Relaxed point defects in ZrO2 (Pca21)

Each is one defect in a periodic cell, named by the atoms that it adds and removes. Nearby atoms may have rearranged, and its site needn't be the most stable one. Unless it was free, the lattice is the bulk crystal's, which may come from another functional.

Bi in place of one Zr atom (BiO64Zr31, charge +1), loosely relaxed in r2SCAN:
96
Lattice="10.5737 0 0 5.2868 -10.1458 0 5.2868 0 -10.1966" pbc="T T T"
Bi 10.761 -8.954 -10.163
Zr 18.627 -6.254 -10.182
Zr 13.399 -6.226 -10.189
O 14.659 -9.961 -8.913
O 19.938 -9.962 -8.925
O 11.989 -5.263 -8.92
O 17.277 -5.255 -8.912
O 9.342 -4.873 -8.916
O 14.636 -4.877 -8.922
O 6.72 -0.179 -8.917
O 12.014 -0.178 -8.914
O 16.573 -7.942 -8.381
O 8.643 -7.264 -8.372
O 13.925 -7.256 -8.369
O 5.995 -2.885 -8.372
O 11.283 -2.879 -8.387
O 8.635 -2.175 -8.366
O 13.926 -2.17 -8.367
O 11.283 -7.954 -8.33
Zr 13.102 -8.957 -7.622
Zr 18.328 -8.945 -7.632
Zr 10.395 -6.225 -7.636
Zr 15.696 -6.25 -7.646
Zr 7.767 -3.884 -7.648
Zr 13.048 -3.88 -7.648
Zr 5.137 -1.214 -7.619
Zr 10.428 -1.187 -7.64
O 9.147 -9.96 -6.38
O 14.441 -9.96 -6.36
O 6.507 -5.261 -6.369
O 11.788 -5.251 -6.369
O 9.148 -4.88 -6.368
O 14.432 -4.882 -6.371
O 6.514 -0.19 -6.373
O 11.786 -0.179 -6.361
O 7.216 -7.955 -5.812
O 12.511 -7.954 -5.828
O 9.86 -7.258 -5.823
O 15.152 -7.265 -5.824
O 7.215 -2.88 -5.829
O 12.504 -2.874 -5.832
O 4.579 -2.189 -5.817
O 9.865 -2.193 -5.818
Zr 10.736 -8.96 -5.114
Zr 16.015 -8.96 -5.088
Zr 8.096 -6.257 -5.102
Zr 13.376 -6.253 -5.104
Zr 5.449 -3.893 -5.105
Zr 10.737 -3.887 -5.094
Zr 8.091 -1.188 -5.101
Zr 13.375 -1.182 -5.104
O 9.355 -9.955 -3.828
O 14.64 -9.966 -3.818
O 6.704 -5.27 -3.824
O 12.006 -5.262 -3.816
O 9.353 -4.888 -3.819
O 14.644 -4.885 -3.824
O 6.706 -0.19 -3.825
O 12 -0.198 -3.812
O 5.997 -7.968 -3.252
O 11.283 -7.955 -3.284
O 8.635 -7.261 -3.272
O 13.94 -7.271 -3.281
O 5.999 -2.891 -3.278
O 11.285 -2.891 -3.269
O 3.351 -2.193 -3.275
O 8.636 -2.195 -3.273
Zr 7.789 -8.972 -2.576
Zr 13.046 -8.958 -2.566
Zr 10.415 -6.257 -2.556
Zr 5.138 -6.249 -2.584
Zr 7.767 -3.898 -2.557
Zr 5.127 -1.188 -2.565
Zr 10.399 -1.202 -2.57
Zr 13.061 -3.893 -2.55
O 9.15 -9.972 -1.275
O 14.422 -9.959 -1.274
O 6.515 -5.275 -1.279
O 11.785 -5.261 -1.265
O 3.865 -4.928 -1.273
O 9.154 -4.879 -1.27
O 1.217 -0.194 -1.277
O 6.502 -0.198 -1.272
O 7.243 -7.972 -0.708
O 12.509 -7.954 -0.733
O 9.848 -7.273 -0.733
O 4.592 -7.227 -0.689
O 1.941 -2.888 -0.721
O 7.222 -2.9 -0.727
O 4.582 -2.212 -0.735
O 9.864 -2.182 -0.727
Zr 10.74 -8.967 -0.007
Zr 5.449 -3.91 -0.012
Zr 10.733 -3.879 -0.012
Zr 2.841 -1.209 -0.006
Zr 8.073 -1.203 -0.012

Bi in place of one Zr atom (BiO64Zr31, atomic moments summing to 0.9 μB), loosely relaxed in r2SCAN:
96
Lattice="10.5737 0 0 5.2868 -10.1458 0 5.2868 0 -10.1966" pbc="T T T"
Bi 10.737 -8.916 -10.161
O 14.65 -9.955 -8.92
O 19.873 -10.006 -8.882
O 11.985 -5.269 -8.927
O 17.274 -5.258 -8.911
O 9.336 -4.869 -8.923
O 14.638 -4.882 -8.924
O 6.74 -0.214 -8.88
O 11.986 -0.191 -8.922
O 16.575 -7.949 -8.372
O 8.656 -7.274 -8.389
O 13.934 -7.262 -8.376
O 5.988 -2.892 -8.361
O 11.283 -2.888 -8.384
O 8.642 -2.186 -8.365
O 13.925 -2.207 -8.368
O 11.307 -7.943 -8.239
Zr 18.33 -8.96 -7.651
Zr 15.698 -6.253 -7.653
Zr 7.763 -3.881 -7.655
Zr 13.048 -3.893 -7.652
Zr 10.417 -1.189 -7.659
Zr 13.087 -8.962 -7.625
Zr 10.39 -6.227 -7.638
Zr 5.13 -1.202 -7.629
O 9.148 -9.952 -6.361
O 14.446 -9.964 -6.366
O 6.507 -5.262 -6.371
O 11.788 -5.258 -6.367
O 9.145 -4.878 -6.371
O 14.435 -4.884 -6.376
O 6.508 -0.193 -6.356
O 11.791 -0.186 -6.377
O 7.224 -7.957 -5.817
O 12.533 -7.975 -5.78
O 15.156 -7.259 -5.824
O 9.866 -7.247 -5.811
O 7.218 -2.88 -5.828
O 12.507 -2.881 -5.825
O 4.578 -2.187 -5.816
O 9.867 -2.192 -5.826
Zr 10.735 -8.957 -5.111
Zr 16.022 -8.96 -5.103
Zr 8.095 -6.26 -5.102
Zr 13.378 -6.253 -5.101
Zr 5.451 -3.889 -5.112
Zr 10.735 -3.883 -5.096
Zr 8.093 -1.187 -5.101
Zr 13.375 -1.181 -5.106
O 9.356 -9.956 -3.823
O 14.643 -9.955 -3.832
O 6.71 -5.258 -3.832
O 12 -5.259 -3.818
O 9.353 -4.884 -3.825
O 14.638 -4.875 -3.835
O 6.708 -0.193 -3.819
O 11.995 -0.181 -3.842
O 5.991 -7.959 -3.258
O 11.273 -7.958 -3.271
O 8.64 -7.258 -3.279
O 13.93 -7.258 -3.274
O 5.992 -2.886 -3.281
O 11.275 -2.883 -3.269
O 3.343 -2.178 -3.269
O 8.639 -2.199 -3.29
Zr 7.784 -8.972 -2.574
Zr 13.046 -8.963 -2.567
Zr 10.412 -6.255 -2.559
Zr 5.132 -6.235 -2.585
Zr 7.765 -3.891 -2.563
Zr 13.052 -3.877 -2.554
Zr 5.129 -1.181 -2.558
Zr 10.401 -1.181 -2.556
O 14.364 -10.025 -1.318
O 9.165 -9.947 -1.275
O 6.516 -5.253 -1.288
O 11.791 -5.258 -1.274
O 3.861 -4.855 -1.286
O 9.157 -4.87 -1.279
O 1.284 -0.254 -1.315
O 6.483 -0.185 -1.271
O 12.531 -7.961 -0.723
O 7.297 -7.937 -0.749
O 9.888 -7.243 -0.722
O 4.573 -7.114 -0.725
O 1.945 -2.902 -0.701
O 7.217 -2.892 -0.736
O 4.584 -2.186 -0.725
O 9.869 -2.187 -0.719
Zr 10.737 -8.957 -0.009
Zr 8.113 -6.226 -0.008
Zr 13.348 -6.235 -0.007
Zr 5.443 -3.9 -0.02
Zr 10.735 -3.878 -0.007
Zr 2.823 -1.188 -0.014
Zr 8.066 -1.201 -0.009

Bi in place of one Zr atom (BiO128Zr63, charge -1), loosely relaxed in r2SCAN:
192
Lattice="0 10.1458 10.1966 0 10.1458 -10.1966 -10.5737 10.1458 0" pbc="T T T"
O -3.874 15.043 -8.909
O -6.503 15.401 -8.923
O -1.334 10.238 -8.83
O -9.093 20.041 -8.838
O -1.905 13.004 -8.408
O -7.196 18.076 -8.367
Zr -2.812 11.316 -7.655
Zr -5.448 14.035 -7.657
Zr -8.091 16.403 -7.657
Zr -0.164 8.948 -7.631
O -4.072 15.033 -6.367
O -6.71 15.405 -6.372
O -1.425 10.345 -6.332
O -9.361 20.097 -6.331
O -0.714 7.955 -5.808
O -3.349 12.338 -5.819
O -5.99 13.028 -5.835
O -0.708 13.052 -5.789
O -8.636 17.408 -5.821
O -3.359 17.414 -5.827
O -5.998 18.101 -5.814
O -8.599 22.453 -5.736
Zr -2.482 8.968 -5.095
Zr -5.122 11.334 -5.107
Zr -7.762 14.033 -5.106
Zr -2.484 14.031 -5.094
Zr -10.406 16.4 -5.113
Zr -5.127 16.406 -5.101
Zr -7.779 19.108 -5.091
Zr -10.41 21.484 -5.095
O -1.23 5.275 -3.842
O -3.86 9.966 -3.821
O -6.5 10.327 -3.828
O -1.212 10.34 -3.804
O -9.14 15.044 -3.834
O -3.862 15.034 -3.821
O -6.503 15.411 -3.821
O -1.215 15.401 -3.819
O -9.15 20.104 -3.801
O -3.865 20.096 -3.82
O -6.508 20.486 -3.815
O -9.146 25.185 -3.81
O -1.94 7.975 -3.261
O -4.571 12.337 -3.278
O -7.195 13.022 -3.305
O -1.943 13.037 -3.26
O -9.873 17.413 -3.279
O -4.584 17.41 -3.27
O -7.23 18.11 -3.266
O -1.925 18.073 -3.311
O -7.227 23.191 -3.251
O -9.876 22.481 -3.248
Zr -0.171 3.916 -2.578
Zr -2.818 6.277 -2.569
Zr -5.445 8.974 -2.552
Zr -8.084 11.316 -2.57
Zr -5.442 14.034 -2.554
Zr -8.099 16.405 -2.556
Zr -2.802 16.401 -2.562
Zr -8.098 21.481 -2.551
Zr -0.156 8.969 -2.545
Zr -2.797 11.331 -2.549
Zr -0.162 14.039 -2.546
Zr -5.457 19.11 -2.548
O -1.441 5.374 -1.29
O -4.057 9.962 -1.274
O -1.423 10.343 -1.266
O -6.667 10.363 -1.272
O -4.06 15.031 -1.276
O -9.352 15.067 -1.291
O -6.704 15.422 -1.279
O -1.426 15.409 -1.273
O -9.361 20.115 -1.266
O -4.122 20.118 -1.265
O -1.541 20.358 -1.342
O -6.733 20.481 -1.268
O -9.358 25.17 -1.268
O -0.752 3.097 -0.778
O -8.533 12.395 -0.803
O -3.368 7.282 -0.729
O -5.998 7.959 -0.74
O -0.698 7.988 -0.701
O -3.337 12.329 -0.719
O -0.705 13.034 -0.719
O -5.943 13.067 -0.71
O -8.647 17.422 -0.73
O -3.362 17.399 -0.738
O -6.001 18.102 -0.717
O -0.697 18.09 -0.712
O -8.635 22.482 -0.714
O -3.343 22.482 -0.726
O -5.992 23.182 -0.726
O -8.612 27.507 -0.674
Zr -2.495 3.929 -0.027
Zr -5.133 6.269 -0.003
Zr -7.762 8.97 -0.012
Zr -2.481 8.969 -0.006
Zr -5.122 11.339 -0.006
Bi -10.441 11.395 0.032
Zr -2.478 14.034 -0.008
Zr -7.751 14.057 -0.014
Zr -10.423 16.406 -0.017
Zr -5.126 16.399 -0.01
Zr -7.779 19.112 -0.007
Zr -2.508 19.087 0.01
Zr -10.415 21.479 -0.005
Zr -5.137 21.481 -0.003
Zr -7.769 24.184 -0.006
Zr -10.41 26.548 0.007
O -1.242 5.281 1.275
O -3.859 9.962 1.277
O -6.489 10.328 1.281
O -1.217 10.339 1.278
O -9.161 15.025 1.272
O -3.868 15.023 1.273
O -6.508 15.419 1.283
O -1.216 15.382 1.273
O -9.154 20.103 1.273
O -3.906 20.09 1.277
O -6.52 20.484 1.278
O -9.143 25.162 1.283
O -4.574 7.269 1.819
O -1.943 7.965 1.829
O -4.575 12.333 1.837
O -7.21 13.021 1.811
O -1.938 13.024 1.827
O -9.87 17.404 1.826
O -4.582 17.407 1.819
O -1.925 18.031 1.82
O -7.232 18.104 1.828
O -9.867 22.477 1.826
O -4.57 22.484 1.823
O -7.218 23.172 1.821
O -9.874 27.529 1.853
O -9.82 12.363 2.027
Zr -2.811 6.267 2.544
Zr -5.45 8.959 2.544
Zr -0.164 8.962 2.535
Zr -2.805 11.327 2.543
Zr -5.458 14.029 2.54
Zr -0.16 14.031 2.543
Zr -8.102 16.402 2.544
Zr -2.81 16.383 2.546
Zr -5.46 19.106 2.539
Zr -8.096 21.475 2.54
Zr -0.186 3.92 2.569
Zr -8.075 11.323 2.582
O -1.436 5.268 3.833
O -4.07 9.957 3.828
O -6.704 10.32 3.841
O -1.425 10.33 3.822
O -9.357 15.036 3.839
O -4.079 15.024 3.829
O -6.72 15.404 3.827
O -1.426 15.401 3.82
O -9.359 20.107 3.807
O -4.073 20.101 3.826
O -6.715 20.48 3.826
O -9.358 25.173 3.825
O -0.706 7.954 4.363
O -3.353 12.329 4.377
O -5.996 13.025 4.371
O -0.71 13.032 4.371
O -8.642 17.41 4.374
O -3.351 17.405 4.381
O -6 18.098 4.368
O -8.638 22.485 4.366
Zr -2.475 8.961 5.093
Zr -5.127 11.327 5.094
Zr -7.77 14.037 5.111
Zr -2.486 14.031 5.09
Zr -10.414 16.412 5.108
Zr -5.131 16.404 5.088
Zr -7.774 19.11 5.088
Zr -10.412 21.474 5.089
O -9.156 20.122 6.331
O -1.215 10.335 6.362
O -3.869 15.032 6.374
O -6.505 15.413 6.377
O -4.595 12.337 6.919
O -1.945 13.028 6.904
O -9.864 17.407 6.933
O -4.59 17.421 6.91
O -7.229 18.109 6.922
O -9.868 22.489 6.925
Zr -2.82 11.324 7.635
Zr -5.453 14.04 7.641
Zr -0.163 8.967 7.654
Zr -8.091 16.415 7.662
O -9.226 19.974 8.846
O -4.074 15.045 8.923
O -6.707 15.406 8.925
